Relaxed surfaces of RuO2H (Pmn21)

Miller indices refer to the conventional cell with roughly a = 3.1 Å, b = 4.4 Å, c = 4.9 Å. A slab's termination, or an adsorbate's site, needn't be the most stable one. Unless it was free, the lattice is the bulk crystal's, which may come from another functional.

A (110) slab (10 H, 20 O and 10 Ru atoms, net moment 5.9 μB), relaxed in r2SCAN:
40
Lattice="5.0636 0 0 0 5.3701 0 0 0 25.3968" pbc="T T F"
O 4.195 2.763 7.196
O 3.313 0.091 7.254
H 4.906 2.116 7.408
H 2.327 4.333 7.796
Ru 2.565 1.723 7.884
Ru 4.896 4.557 7.861
O 1.715 3.662 8.232
O 0.781 0.937 8.284
O 3.313 1.524 9.67
O 4.308 4.173 9.677
Ru 5.018 0.627 10.151
Ru 2.567 3.304 10.161
H 2.405 0.463 10.304
H 0.119 3.152 10.295
O 0.719 2.468 10.743
O 1.801 5.157 10.736
O 4.293 0.542 12.073
O 3.301 3.227 12.062
Ru 4.996 2.325 12.671
Ru 2.595 5.007 12.667
H 2.408 2.176 12.835
H 0.119 4.867 12.835
O 1.805 1.51 13.291
O 0.723 4.198 13.289
O 4.318 2.185 14.641
O 3.268 4.87 14.637
H 4.943 1.487 15.054
H 2.645 4.172 15.052
Ru 2.516 1.313 15.28
Ru 0.008 3.997 15.279
O 0.742 0.476 15.644
O 1.782 3.161 15.644
O 3.296 0.83 17.066
O 4.292 3.515 17.066
Ru 2.499 2.65 17.385
Ru 0.025 5.334 17.384
H 0.128 2.373 17.867
H 2.396 5.058 17.868
O 0.789 1.673 18.095
O 1.735 4.358 18.096

A (110) slab (30 H, 60 O and 30 Ru atoms, net moment 5.4 μB), relaxed in r2SCAN:
120
Lattice="7.381 0 0 3.0405 11.0523 0 0 0 25.3968" pbc="T T F"
O 1.359 1.116 7.274
O 6.142 2.274 7.274
O 4.833 4.8 7.274
O 2.235 5.958 7.274
O 8.307 8.484 7.274
O 5.709 9.643 7.274
H 1.301 2.077 7.495
H 5.179 2.276 7.495
H 4.775 5.761 7.495
H 8.653 5.96 7.495
H 8.249 9.445 7.495
H 4.745 9.644 7.495
Ru 3.132 0.507 7.982
Ru 6.854 0.541 7.982
Ru 2.947 4.225 7.982
Ru 6.606 4.191 7.982
Ru 2.698 7.875 7.982
Ru 6.421 7.909 7.982
O 3.719 2.403 8.3
O 1.089 3.527 8.3
O 7.193 6.087 8.3
O 4.563 7.211 8.3
O 3.286 9.771 8.3
O 8.036 10.895 8.3
O 2.26 0.33 9.714
O 6.979 1.421 9.714
O 5.734 4.014 9.714
O 3.072 5.105 9.714
O 9.208 7.698 9.714
O 6.546 8.789 9.714
Ru 3.913 3.312 10.101
Ru 7.573 3.28 10.101
Ru 3.666 6.964 10.101
Ru 7.387 6.996 10.101
Ru 7.14 10.648 10.101
Ru 3.48 10.681 10.101
H 5.654 1.488 10.284
H 2.116 1.649 10.284
H 1.747 5.172 10.284
H 5.59 5.333 10.284
H 5.221 8.857 10.284
H 9.063 9.017 10.284
O 4.726 1.523 10.712
O 2.026 2.574 10.712
O 8.199 5.207 10.712
O 5.5 6.258 10.712
O 4.292 8.891 10.712
O 8.974 9.942 10.712
O 0.862 0.245 12.031
O 6.982 2.822 12.031
O 4.336 3.93 12.031
O 3.075 6.506 12.031
O 7.81 7.614 12.031
O 6.548 10.19 12.031
Ru 1.38 2.101 12.637
Ru 5.159 2.196 12.637
Ru 4.854 5.785 12.637
Ru 8.633 5.88 12.637
Ru 8.328 9.47 12.637
Ru 4.726 9.564 12.637
H 6.88 0.316 12.798
H 3.358 0.494 12.798
H 2.973 4 12.798
H 6.831 4.178 12.798
H 6.447 7.684 12.798
H 2.924 7.862 12.798
O 5.981 0.337 13.259
O 3.284 1.39 13.259
O 2.074 4.021 13.259
O 6.758 5.074 13.259
O 5.548 7.705 13.259
O 2.851 8.758 13.259
O 0.817 1.702 14.608
O 5.525 2.781 14.608
O 4.291 5.386 14.608
O 8.999 6.465 14.608
O 7.765 9.07 14.608
O 5.092 10.149 14.608
H 0.738 2.635 15.021
H 4.589 2.805 15.021
H 4.212 6.319 15.021
H 8.063 6.489 15.021
H 7.686 10.003 15.021
H 4.156 10.173 15.021
Ru 2.653 1.007 15.248
Ru 6.327 0.989 15.248
Ru 2.42 4.673 15.248
Ru 6.127 4.691 15.248
Ru 5.893 8.357 15.248
Ru 9.601 8.375 15.248
O 4.501 0.273 15.613
O 3.26 2.871 15.613
O 7.975 3.958 15.613
O 6.734 6.555 15.613
O 4.068 7.642 15.613
O 2.827 10.24 15.613
O 1.766 0.77 17.034
O 6.511 1.889 17.034
O 5.239 4.454 17.034
O 2.604 5.573 17.034
O 8.713 8.138 17.034
O 6.078 9.257 17.034
Ru 3.636 0.102 17.353
Ru 7.288 0.061 17.353
Ru 3.381 3.745 17.353
Ru 7.11 3.786 17.353
Ru 6.854 7.429 17.353
Ru 3.203 7.47 17.353
H 5.061 2.017 17.84
H 1.552 2.21 17.84
H 8.535 5.701 17.84
H 5.026 5.894 17.84
H 4.627 9.385 17.84
H 8.5 9.579 17.84
O 4.098 2.017 18.066
O 1.496 3.172 18.066
O 7.572 5.701 18.066
O 4.97 6.856 18.066
O 3.664 9.385 18.066
O 8.444 10.54 18.066
